Relaxed structures: P63/mmc WSe2(0001) on P63/mmc BaNiO3(10-10)

6 cells of WSe2(0001) on 2 of BaNiO3(10-10), with [1-100] along [1-210]; the film is strained by −1.7% and −3.8% in the plane and +1.8% along its normal. The learned potential PET-MAD placed the film on the substrate, for up to three pairs of terminations. DFT then relaxed up to 6 Å on each side of the interface, with the rest of the substrate held and the rest of the film rigid, and the same atoms of each slab alone.

The interface (20 Ba, 20 Ni, 60 O, 48 Se and 24 W atoms), relaxed in r2SCAN+rVV10:
172
Lattice="0 5.6156 0 -9.5271 0 0 0 0 64" pbc="T T F"
O -5.953 0.001 7.45
O -1.189 0.001 7.45
Ba -5.957 2.812 7.458
Ba -1.194 2.812 7.458
O -8.333 1.274 8.179
O -3.569 1.274 8.179
O -8.333 4.341 8.18
O -3.57 4.341 8.18
Ni -9.518 0.002 8.861
Ni -7.149 0.001 8.862
Ni -4.755 0.002 8.861
Ni -2.386 0.001 8.862
O -5.951 1.259 9.592
O -1.187 1.259 9.592
O -5.951 4.358 9.592
O -1.188 4.358 9.592
O -8.332 0.002 10.329
O -3.568 0.002 10.329
Ba -8.339 2.808 10.569
Ba -3.576 2.808 10.569
Ba -5.954 0 12.165
Ba -1.191 0 12.165
O -5.954 2.808 12.345
O -1.191 2.808 12.345
O -8.336 1.559 13.066
O -3.573 1.559 13.066
O -8.336 4.057 13.066
O -3.573 4.057 13.066
Ni -7.145 2.808 13.787
Ni -4.763 2.808 13.787
Ni -2.382 2.808 13.787
Ni 0 2.808 13.787
O -5.954 1.559 14.508
O -1.191 1.559 14.508
O -5.954 4.057 14.508
O -1.191 4.057 14.508
O -8.336 2.808 15.229
O -3.573 2.808 15.229
Ba -8.336 0 15.408
Ba -3.573 0 15.408
Ba -5.954 2.808 17.029
Ba -1.191 2.808 17.029
O -5.954 0 17.208
O -1.191 0 17.208
O -8.336 1.249 17.929
O -3.573 1.249 17.929
O -8.336 4.367 17.929
O -3.573 4.367 17.929
Ni -7.145 0 18.65
Ni -4.763 0 18.65
Ni -2.382 0 18.65
Ni 0 0 18.65
O -5.954 1.249 19.371
O -1.191 1.249 19.371
O -5.954 4.367 19.371
O -1.191 4.367 19.371
O -8.336 0 20.092
O -3.573 0 20.092
Ba -8.336 2.808 20.271
Ba -3.573 2.808 20.271
Ba -5.954 0 21.892
Ba -1.191 0 21.892
O -5.954 2.808 22.071
O -1.191 2.808 22.071
O -8.336 1.559 22.792
O -3.573 1.559 22.792
O -8.336 4.057 22.792
O -3.573 4.057 22.792
Ni -7.145 2.808 23.513
Ni -4.763 2.808 23.513
Ni -2.382 2.808 23.513
Ni 0 2.808 23.513
O -5.954 1.559 24.234
O -1.191 1.559 24.234
O -5.954 4.057 24.234
O -1.191 4.057 24.234
O -8.336 2.808 24.955
O -3.573 2.808 24.955
Ba -8.33 0.006 25.166
Ba -3.568 0.006 25.167
Ba -5.949 2.822 26.742
Ba -1.186 2.82 26.736
O -5.956 0.02 26.966
O -1.192 0.016 26.967
O -8.339 1.27 27.692
O -3.572 1.269 27.692
O -8.338 4.388 27.691
O -3.574 4.386 27.693
Ni -7.14 0.022 28.428
Ni -4.771 0.021 28.429
Ni -2.377 0.02 28.428
Ni -0.008 0.02 28.428
O -5.956 1.284 29.12
O -1.192 1.283 29.117
O -5.956 4.373 29.116
O -1.192 4.37 29.121
O -8.337 0.024 29.835
O -3.575 0.023 29.835
Ba -8.351 2.839 29.813
Ba -3.558 2.832 29.817
Se -7.691 1.683 33.01
Se -4.527 1.686 33.002
Se -1.345 1.696 32.979
Se -9.29 4.5 32.989
Se -6.108 4.499 32.977
Se -2.928 4.502 32.994
W -9.291 0.747 34.688
W -6.107 0.737 34.694
W -2.928 0.75 34.688
W -7.694 3.563 34.693
W -4.525 3.561 34.693
W -1.344 3.554 34.694
Se -7.698 1.691 36.387
Se -4.519 1.692 36.389
Se -1.345 1.692 36.393
Se -9.285 4.502 36.392
Se -6.109 4.498 36.398
Se -2.933 4.503 36.39
Se -9.285 0.743 39.637
Se -6.11 0.743 39.637
Se -2.934 0.743 39.637
Se -7.698 3.551 39.637
Se -4.522 3.551 39.637
Se -1.346 3.551 39.637
W -7.698 1.686 41.337
W -4.522 1.686 41.337
W -1.346 1.686 41.337
W -9.286 4.494 41.337
W -6.11 4.494 41.337
W -2.934 4.494 41.337
Se -9.285 0.743 43.036
Se -6.109 0.743 43.036
Se -2.934 0.743 43.036
Se -7.697 3.551 43.036
Se -4.522 3.551 43.036
Se -1.346 3.551 43.036
Se -7.693 1.677 46.3
Se -4.517 1.677 46.3
Se -1.341 1.677 46.3
Se -9.281 4.484 46.3
Se -6.105 4.484 46.3
Se -2.929 4.484 46.3
W -9.281 0.734 47.999
W -6.105 0.734 47.999
W -2.929 0.734 47.999
W -7.693 3.541 47.999
W -4.517 3.541 47.999
W -1.342 3.541 47.999
Se -7.692 1.676 49.699
Se -4.517 1.676 49.699
Se -1.341 1.676 49.699
Se -9.28 4.484 49.699
Se -6.104 4.484 49.699
Se -2.929 4.484 49.699
Se -9.273 0.729 53.027
Se -6.098 0.729 53.027
Se -2.922 0.729 53.027
Se -7.685 3.537 53.027
Se -4.51 3.537 53.027
Se -1.334 3.537 53.027
W -7.685 1.674 54.723
W -4.51 1.674 54.723
W -1.334 1.674 54.723
W -9.273 4.482 54.723
W -6.098 4.482 54.723
W -2.922 4.482 54.723
Se -9.27 0.732 56.423
Se -6.094 0.732 56.423
Se -2.918 0.732 56.423
Se -7.682 3.539 56.423
Se -4.506 3.539 56.423
Se -1.331 3.539 56.423

The strained slab of P63/mmc WSe2(0001) alone (48 Se and 24 W atoms), relaxed in r2SCAN+rVV10:
72
Lattice="0 5.6156 0 -9.5271 0 0 0 0 38.4" pbc="T T F"
Se -7.714 1.8 7.467
Se -4.539 1.799 7.467
Se -1.364 1.8 7.467
Se -9.302 4.608 7.468
Se -6.127 4.608 7.466
Se -2.951 4.608 7.467
W -9.302 0.857 9.165
W -6.127 0.856 9.165
W -2.951 0.856 9.165
W -7.714 3.664 9.165
W -4.539 3.664 9.165
W -1.363 3.664 9.165
Se -7.714 1.8 10.865
Se -4.539 1.8 10.865
Se -1.363 1.8 10.865
Se -9.302 4.608 10.864
Se -6.126 4.607 10.865
Se -2.952 4.607 10.865
Se -9.307 0.858 14.161
Se -6.131 0.858 14.161
Se -2.955 0.858 14.161
Se -7.719 3.666 14.161
Se -4.543 3.666 14.161
Se -1.368 3.666 14.161
W -7.719 1.801 15.86
W -4.543 1.801 15.86
W -1.368 1.801 15.86
W -9.307 4.609 15.86
W -6.131 4.609 15.86
W -2.956 4.609 15.86
Se -9.306 0.859 17.56
Se -6.131 0.859 17.56
Se -2.955 0.859 17.56
Se -7.719 3.667 17.56
Se -4.543 3.667 17.56
Se -1.367 3.667 17.56
Se -7.714 1.792 20.823
Se -4.538 1.792 20.823
Se -1.363 1.792 20.823
Se -9.302 4.6 20.823
Se -6.126 4.6 20.823
Se -2.951 4.6 20.823
W -9.302 0.849 22.523
W -6.126 0.849 22.523
W -2.951 0.849 22.523
W -7.714 3.657 22.523
W -4.539 3.657 22.523
W -1.363 3.657 22.523
Se -7.714 1.792 24.222
Se -4.538 1.792 24.222
Se -1.362 1.792 24.222
Se -9.302 4.599 24.222
Se -6.126 4.599 24.222
Se -2.95 4.599 24.222
Se -9.295 0.844 27.551
Se -6.119 0.844 27.551
Se -2.943 0.844 27.551
Se -7.707 3.652 27.551
Se -4.531 3.652 27.551
Se -1.355 3.652 27.551
W -7.707 1.79 29.246
W -4.531 1.79 29.246
W -1.355 1.79 29.246
W -9.295 4.597 29.246
W -6.119 4.597 29.246
W -2.943 4.597 29.246
Se -9.291 0.847 30.947
Se -6.116 0.847 30.947
Se -2.94 0.847 30.947
Se -7.703 3.655 30.947
Se -4.528 3.655 30.947
Se -1.352 3.655 30.947
